Relaxed structures from a DFT study of the Rh adatom on Si-terminated B20 RhSi(110)

They can include metastable forms and reference structures, such as a clean host or a free molecule. Learned potentials proposed many of the starting structures, and made any amorphous part.

The clean face (12 Rh and 11 Si atoms), relaxed in r2SCAN with the first 10 atoms held:
23
Lattice="4.6829 0 0 0 6.6226 0 0 0 24" pbc="T T F"
Si 0.74 2.265 6.5
Rh 3.968 4.322 6.5
Rh 3.056 1.656 7.145
Rh 0.715 0 7.511
Rh 1.627 3.956 8.156
Si 3.081 6.013 8.156
Si 3.943 3.311 8.765
Si 1.602 1.656 9.202
Rh 3.968 1.011 9.811
Si 0.74 5.576 9.811
Rh 3.05 4.972 10.422
Rh 0.706 3.321 10.801
Rh 1.636 0.67 11.444
Si 3.058 2.678 11.455
Si 3.919 0.026 12.076
Si 1.587 4.948 12.51
Rh 3.949 4.246 13.007
Si 0.736 2.19 13.315
Rh 3.03 1.644 13.831
Rh 0.595 6.53 14.017
Rh 1.646 3.987 14.709
Si 2.987 6.023 14.684
Si 3.974 3.408 15.25

A slab (48 Rh and 44 Si atoms), relaxed in r2SCAN with the first 40 atoms held:
92
Lattice="9.3657 -6.6226 0 9.3657 6.6226 0 0 0 24" pbc="T T F"
Si 10.105 -4.358 6.5
Rh 3.968 -2.301 6.5
Rh 8.651 -2.301 6.5
Rh 13.334 -2.301 6.5
Si 5.423 2.265 6.5
Si 10.105 2.265 6.5
Si 14.788 2.265 6.5
Rh 8.651 4.322 6.5
Rh 7.739 -4.967 7.145
Rh 3.056 1.656 7.145
Rh 7.739 1.656 7.145
Rh 12.422 1.656 7.145
Rh 0.715 0 7.511
Rh 5.397 0 7.511
Rh 10.08 0 7.511
Rh 14.763 0 7.511
Rh 6.31 -2.666 8.156
Rh 10.993 -2.666 8.156
Si 3.081 -0.609 8.156
Si 7.764 -0.609 8.156
Si 12.447 -0.609 8.156
Si 17.13 -0.609 8.156
Rh 6.31 3.956 8.156
Rh 10.992 3.956 8.156
Si 8.626 -3.311 8.765
Si 13.309 -3.311 8.765
Si 8.626 3.311 8.765
Si 13.309 3.311 8.765
Si 10.967 -4.967 9.202
Si 6.285 1.656 9.202
Si 10.967 1.656 9.202
Si 15.65 1.656 9.202
Rh 8.651 -5.612 9.811
Si 5.423 -1.046 9.811
Si 10.105 -1.046 9.811
Si 14.788 -1.046 9.811
Rh 3.968 1.011 9.811
Rh 8.651 1.011 9.811
Rh 13.334 1.011 9.811
Si 10.105 5.576 9.811
Rh 3.05 -1.651 10.423
Rh 7.733 -1.651 10.423
Rh 12.416 -1.651 10.423
Rh 7.733 4.972 10.423
Rh 5.388 -3.302 10.801
Rh 10.071 -3.302 10.801
Rh 5.388 3.321 10.801
Rh 10.071 3.321 10.801
Rh 1.636 0.67 11.444
Rh 6.319 0.67 11.444
Rh 11.002 0.67 11.444
Rh 15.685 0.67 11.444
Si 7.741 -3.945 11.455
Si 12.424 -3.945 11.455
Si 7.741 2.677 11.455
Si 12.424 2.677 11.455
Si 3.919 0.026 12.076
Si 8.602 0.026 12.076
Si 13.285 0.026 12.076
Si 17.968 0.026 12.076
Si 6.269 -1.675 12.509
Si 10.952 -1.675 12.509
Si 15.635 -1.675 12.509
Si 10.952 4.947 12.509
Rh 3.949 -2.377 13.008
Rh 8.632 -2.377 13.008
Rh 13.315 -2.377 13.008
Rh 8.632 4.245 13.008
Si 10.102 -4.433 13.314
Si 5.419 2.19 13.314
Si 10.102 2.19 13.314
Si 14.785 2.19 13.314
Rh 7.712 -4.979 13.832
Rh 3.029 1.644 13.832
Rh 7.712 1.644 13.832
Rh 12.395 1.644 13.832
Rh 0.595 -0.093 14.016
Rh 5.277 -0.092 14.016
Rh 9.96 -0.093 14.016
Rh 14.643 -0.093 14.016
Rh 6.328 -2.635 14.708
Rh 11.011 -2.635 14.708
Si 2.988 -0.601 14.685
Si 7.671 -0.601 14.685
Si 12.353 -0.601 14.685
Si 17.036 -0.601 14.685
Rh 6.328 3.988 14.708
Rh 11.011 3.987 14.708
Si 8.656 -3.214 15.251
Si 13.339 -3.214 15.251
Si 8.656 3.408 15.251
Si 13.339 3.408 15.251

A slab (49 Rh and 44 Si atoms), relaxed in r2SCAN with the first 40 atoms held:
93
Lattice="9.3657 -6.6226 0 9.3657 6.6226 0 0 0 24" pbc="T T F"
Si 10.105 -4.358 6.5
Rh 3.968 -2.301 6.5
Rh 8.651 -2.301 6.5
Rh 13.334 -2.301 6.5
Si 5.423 2.265 6.5
Si 10.105 2.265 6.5
Si 14.788 2.265 6.5
Rh 8.651 4.322 6.5
Rh 7.739 -4.967 7.145
Rh 3.056 1.656 7.145
Rh 7.739 1.656 7.145
Rh 12.422 1.656 7.145
Rh 0.715 0 7.511
Rh 5.397 0 7.511
Rh 10.08 0 7.511
Rh 14.763 0 7.511
Rh 6.31 -2.666 8.156
Rh 10.993 -2.666 8.156
Si 3.081 -0.609 8.156
Si 7.764 -0.609 8.156
Si 12.447 -0.609 8.156
Si 17.13 -0.609 8.156
Rh 6.31 3.956 8.156
Rh 10.992 3.956 8.156
Si 8.626 -3.311 8.765
Si 13.309 -3.311 8.765
Si 8.626 3.311 8.765
Si 13.309 3.311 8.765
Si 10.967 -4.967 9.202
Si 6.285 1.656 9.202
Si 10.967 1.656 9.202
Si 15.65 1.656 9.202
Rh 8.651 -5.612 9.811
Si 5.423 -1.046 9.811
Si 10.105 -1.046 9.811
Si 14.788 -1.046 9.811
Rh 3.968 1.011 9.811
Rh 8.651 1.011 9.811
Rh 13.334 1.011 9.811
Si 10.105 5.576 9.811
Rh 3.05 -1.651 10.421
Rh 7.73 -1.656 10.406
Rh 12.418 -1.647 10.433
Rh 7.737 4.966 10.417
Rh 5.388 -3.305 10.798
Rh 10.076 -3.3 10.818
Rh 5.386 3.327 10.81
Rh 10.076 3.318 10.79
Si 7.739 -3.941 11.447
Rh 1.648 0.676 11.449
Rh 6.321 0.672 11.447
Rh 10.993 0.665 11.445
Si 12.423 2.673 11.45
Si 12.432 -3.936 11.466
Rh 15.691 0.664 11.451
Si 7.743 2.676 11.454
Si 3.927 0.025 12.072
Si 8.604 0.024 12.084
Si 13.271 0.02 12.085
Si 17.977 0.015 12.067
Si 6.259 -1.662 12.498
Si 10.947 -1.665 12.519
Si 15.648 -1.685 12.501
Si 10.961 4.948 12.505
Rh 3.951 -2.382 13.006
Rh 13.311 -2.391 13.043
Rh 8.596 -2.346 12.993
Rh 8.656 4.241 12.997
Si 10.093 -4.435 13.274
Si 5.425 2.211 13.347
Si 10.106 2.186 13.301
Si 14.788 2.198 13.292
Rh 7.717 -4.967 13.82
Rh 7.714 1.648 13.833
Rh 12.392 1.638 13.832
Rh 3.02 1.629 13.867
Rh 0.599 -0.089 14.011
Rh 5.269 -0.088 14.016
Rh 9.974 -0.088 14.046
Rh 14.682 -0.084 13.989
Rh 10.933 -2.681 14.677
Rh 6.315 -2.631 14.704
Si 2.992 -0.617 14.699
Si 7.672 -0.596 14.684
Si 17.075 -0.57 14.712
Rh 6.408 4.046 14.719
Rh 11.017 3.984 14.706
Si 12.347 -0.581 14.765
Si 8.622 -3.204 15.237
Si 8.68 3.408 15.248
Si 13.339 3.392 15.249
Si 13.199 -3.277 15.295
Rh 13.804 -1.397 16.277

A slab (49 Rh and 44 Si atoms), relaxed in r2SCAN with the first 40 atoms held:
93
Lattice="9.3657 -6.6226 0 9.3657 6.6226 0 0 0 24" pbc="T T F"
Si 10.105 -4.358 6.5
Rh 3.968 -2.301 6.5
Rh 8.651 -2.301 6.5
Rh 13.334 -2.301 6.5
Si 5.423 2.265 6.5
Si 10.105 2.265 6.5
Si 14.788 2.265 6.5
Rh 8.651 4.322 6.5
Rh 7.739 -4.967 7.145
Rh 3.056 1.656 7.145
Rh 7.739 1.656 7.145
Rh 12.422 1.656 7.145
Rh 0.715 0 7.511
Rh 5.397 0 7.511
Rh 10.08 0 7.511
Rh 14.763 0 7.511
Rh 6.31 -2.666 8.156
Rh 10.993 -2.666 8.156
Si 3.081 -0.609 8.156
Si 7.764 -0.609 8.156
Si 12.447 -0.609 8.156
Si 17.13 -0.609 8.156
Rh 6.31 3.956 8.156
Rh 10.992 3.956 8.156
Si 8.626 -3.311 8.765
Si 13.309 -3.311 8.765
Si 8.626 3.311 8.765
Si 13.309 3.311 8.765
Si 10.967 -4.967 9.202
Si 6.285 1.656 9.202
Si 10.967 1.656 9.202
Si 15.65 1.656 9.202
Rh 8.651 -5.612 9.811
Si 5.423 -1.046 9.811
Si 10.105 -1.046 9.811
Si 14.788 -1.046 9.811
Rh 3.968 1.011 9.811
Rh 8.651 1.011 9.811
Rh 13.334 1.011 9.811
Si 10.105 5.576 9.811
Rh 3.045 -1.657 10.418
Rh 7.736 -1.654 10.415
Rh 12.417 -1.651 10.437
Rh 7.734 4.97 10.423
Rh 5.391 -3.307 10.794
Rh 10.075 -3.303 10.807
Rh 5.388 3.328 10.805
Rh 10.074 3.316 10.798
Rh 10.993 0.66 11.446
Rh 15.689 0.665 11.443
Si 12.417 2.668 11.443
Si 7.745 -3.947 11.451
Si 12.429 -3.94 11.464
Rh 1.641 0.675 11.454
Rh 6.319 0.672 11.457
Si 7.741 2.683 11.457
Si 3.911 0.009 12.05
Si 8.595 0.024 12.075
Si 13.281 0.024 12.075
Si 17.98 0.026 12.075
Si 6.277 -1.712 12.489
Si 10.946 -1.668 12.511
Si 15.636 -1.663 12.513
Si 10.958 4.957 12.511
Rh 3.948 -2.412 13.002
Rh 8.623 -2.376 13.012
Rh 13.335 -2.401 13.043
Rh 8.652 4.259 13.001
Si 10.114 -4.43 13.311
Si 5.408 2.193 13.323
Si 10.098 2.193 13.298
Si 14.785 2.187 13.302
Rh 7.714 -4.976 13.824
Rh 3.031 1.624 13.843
Rh 12.379 1.643 13.829
Rh 7.713 1.66 13.833
Rh 5.235 -0.157 13.983
Rh 0.606 -0.084 14.035
Rh 9.938 -0.085 14.024
Rh 14.624 -0.079 14.012
Rh 6.326 -2.641 14.708
Rh 10.985 -2.627 14.707
Si 2.996 -0.606 14.748
Si 7.64 -0.583 14.702
Si 12.343 -0.59 14.698
Si 17.064 -0.565 14.681
Rh 11.021 3.99 14.707
Rh 6.427 4.074 14.744
Si 8.698 3.391 15.249
Si 13.336 3.392 15.25
Si 8.643 -3.216 15.254
Si 13.252 -3.079 15.352
Rh 5.269 1.845 15.688

A slab (49 Rh and 44 Si atoms), relaxed in r2SCAN with the first 40 atoms held:
93
Lattice="9.3657 -6.6226 0 9.3657 6.6226 0 0 0 24" pbc="T T F"
Si 10.105 -4.358 6.5
Rh 3.968 -2.301 6.5
Rh 8.651 -2.301 6.5
Rh 13.334 -2.301 6.5
Si 5.423 2.265 6.5
Si 10.105 2.265 6.5
Si 14.788 2.265 6.5
Rh 8.651 4.322 6.5
Rh 7.739 -4.967 7.145
Rh 3.056 1.656 7.145
Rh 7.739 1.656 7.145
Rh 12.422 1.656 7.145
Rh 0.715 0 7.511
Rh 5.397 0 7.511
Rh 10.08 0 7.511
Rh 14.763 0 7.511
Rh 6.31 -2.666 8.156
Rh 10.993 -2.666 8.156
Si 3.081 -0.609 8.156
Si 7.764 -0.609 8.156
Si 12.447 -0.609 8.156
Si 17.13 -0.609 8.156
Rh 6.31 3.956 8.156
Rh 10.992 3.956 8.156
Si 8.626 -3.311 8.765
Si 13.309 -3.311 8.765
Si 8.626 3.311 8.765
Si 13.309 3.311 8.765
Si 10.967 -4.967 9.202
Si 6.285 1.656 9.202
Si 10.967 1.656 9.202
Si 15.65 1.656 9.202
Rh 8.651 -5.612 9.811
Si 5.423 -1.046 9.811
Si 10.105 -1.046 9.811
Si 14.788 -1.046 9.811
Rh 3.968 1.011 9.811
Rh 8.651 1.011 9.811
Rh 13.334 1.011 9.811
Si 10.105 5.576 9.811
Rh 3.07 -1.668 10.401
Rh 12.411 -1.648 10.422
Rh 7.728 4.964 10.422
Rh 7.733 -1.639 10.478
Rh 5.405 -3.316 10.813
Rh 10.053 -3.269 10.758
Rh 5.367 3.314 10.809
Rh 10.069 3.318 10.781
Rh 1.641 0.625 11.405
Rh 6.321 0.676 11.44
Rh 11.001 0.672 11.445
Rh 15.672 0.66 11.43
Si 12.426 2.68 11.441
Si 7.797 -3.949 11.486
Si 12.361 -3.945 11.502
Si 7.728 2.68 11.451
Si 8.602 0.027 12.085
Si 13.271 0.017 12.073
Si 17.975 0.034 12.061
Si 3.897 0.055 12.072
Si 6.286 -1.678 12.517
Si 15.642 -1.653 12.511
Si 10.948 4.939 12.472
Si 10.937 -1.73 12.562
Rh 3.932 -2.346 12.995
Rh 13.312 -2.347 13.015
Rh 8.646 4.216 12.996
Rh 8.686 -2.456 13.126
Si 14.746 2.21 13.242
Si 5.415 2.235 13.319
Si 10.089 2.192 13.299
Rh 7.62 -5.008 13.744
Rh 7.692 1.665 13.838
Rh 12.381 1.667 13.819
Rh 3.021 1.678 13.857
Rh 0.579 -0.13 13.987
Rh 5.271 -0.06 13.993
Rh 9.949 -0.083 14.016
Rh 14.625 -0.064 14.018
Si 10.04 -4.466 14.1
Si 2.986 -0.594 14.649
Rh 6.265 -2.614 14.706
Si 7.658 -0.591 14.676
Si 12.387 -0.525 14.739
Rh 11.001 3.994 14.701
Rh 6.38 4.077 14.712
Rh 11.088 -2.524 14.851
Si 17.064 -0.455 14.937
Si 8.661 3.44 15.239
Si 13.31 3.416 15.243
Si 13.404 -3.139 15.266
Si 8.448 -3.125 15.475
Rh 8.967 -5.242 16.073

A slab (49 Rh and 44 Si atoms), relaxed in r2SCAN with the first 40 atoms held:
93
Lattice="9.3657 -6.6226 0 9.3657 6.6226 0 0 0 24" pbc="T T F"
Si 10.105 -4.358 6.5
Rh 3.968 -2.301 6.5
Rh 8.651 -2.301 6.5
Rh 13.334 -2.301 6.5
Si 5.423 2.265 6.5
Si 10.105 2.265 6.5
Si 14.788 2.265 6.5
Rh 8.651 4.322 6.5
Rh 7.739 -4.967 7.145
Rh 3.056 1.656 7.145
Rh 7.739 1.656 7.145
Rh 12.422 1.656 7.145
Rh 0.715 0 7.511
Rh 5.397 0 7.511
Rh 10.08 0 7.511
Rh 14.763 0 7.511
Rh 6.31 -2.666 8.156
Rh 10.993 -2.666 8.156
Si 3.081 -0.609 8.156
Si 7.764 -0.609 8.156
Si 12.447 -0.609 8.156
Si 17.13 -0.609 8.156
Rh 6.31 3.956 8.156
Rh 10.992 3.956 8.156
Si 8.626 -3.311 8.765
Si 13.309 -3.311 8.765
Si 8.626 3.311 8.765
Si 13.309 3.311 8.765
Si 10.967 -4.967 9.202
Si 6.285 1.656 9.202
Si 10.967 1.656 9.202
Si 15.65 1.656 9.202
Rh 8.651 -5.612 9.811
Si 5.423 -1.046 9.811
Si 10.105 -1.046 9.811
Si 14.788 -1.046 9.811
Rh 3.968 1.011 9.811
Rh 8.651 1.011 9.811
Rh 13.334 1.011 9.811
Si 10.105 5.576 9.811
Rh 3.058 -1.659 10.43
Rh 7.734 -1.656 10.426
Rh 12.417 -1.651 10.438
Rh 7.732 4.973 10.427
Rh 5.386 -3.303 10.805
Rh 10.075 -3.308 10.802
Rh 5.404 3.321 10.823
Rh 10.075 3.325 10.807
Si 12.445 -3.932 11.405
Rh 1.594 0.631 11.406
Rh 6.336 0.659 11.445
Rh 11.008 0.673 11.449
Si 7.735 -3.94 11.455
Rh 15.678 0.673 11.45
Si 7.761 2.682 11.465
Si 12.425 2.686 11.478
Si 3.935 0.016 12.054
Si 8.621 0.026 12.08
Si 13.287 0.037 12.086
Si 17.967 0.024 12.084
Si 10.967 -1.687 12.529
Si 15.636 -1.673 12.534
Si 6.261 -1.65 12.52
Si 10.959 4.976 12.533
Rh 3.968 -2.36 13.027
Rh 8.634 -2.367 13.015
Rh 8.642 4.271 13.013
Rh 13.313 -2.349 13.066
Si 10.071 -4.428 13.232
Si 5.452 2.212 13.222
Si 10.108 2.217 13.342
Si 14.78 2.204 13.312
Rh 3.015 1.637 13.58
Rh 7.702 -4.97 13.827
Rh 7.733 1.651 13.836
Rh 12.39 1.67 13.846
Rh 9.985 -0.094 14.021
Rh 14.654 -0.078 14.035
Rh 5.264 -0.049 14.036
Rh 0.589 -0.051 14.066
Rh 11.007 -2.699 14.745
Rh 6.333 -2.617 14.713
Si 7.676 -0.587 14.687
Si 12.341 -0.62 14.65
Si 17.029 -0.615 14.696
Rh 6.297 3.945 14.716
Rh 11.05 4.064 14.722
Si 2.967 -0.417 14.921
Si 13.34 -3.434 15.289
Si 8.666 -3.243 15.252
Si 8.656 3.444 15.265
Si 13.347 3.451 15.256
Rh 2.631 1.529 16.161
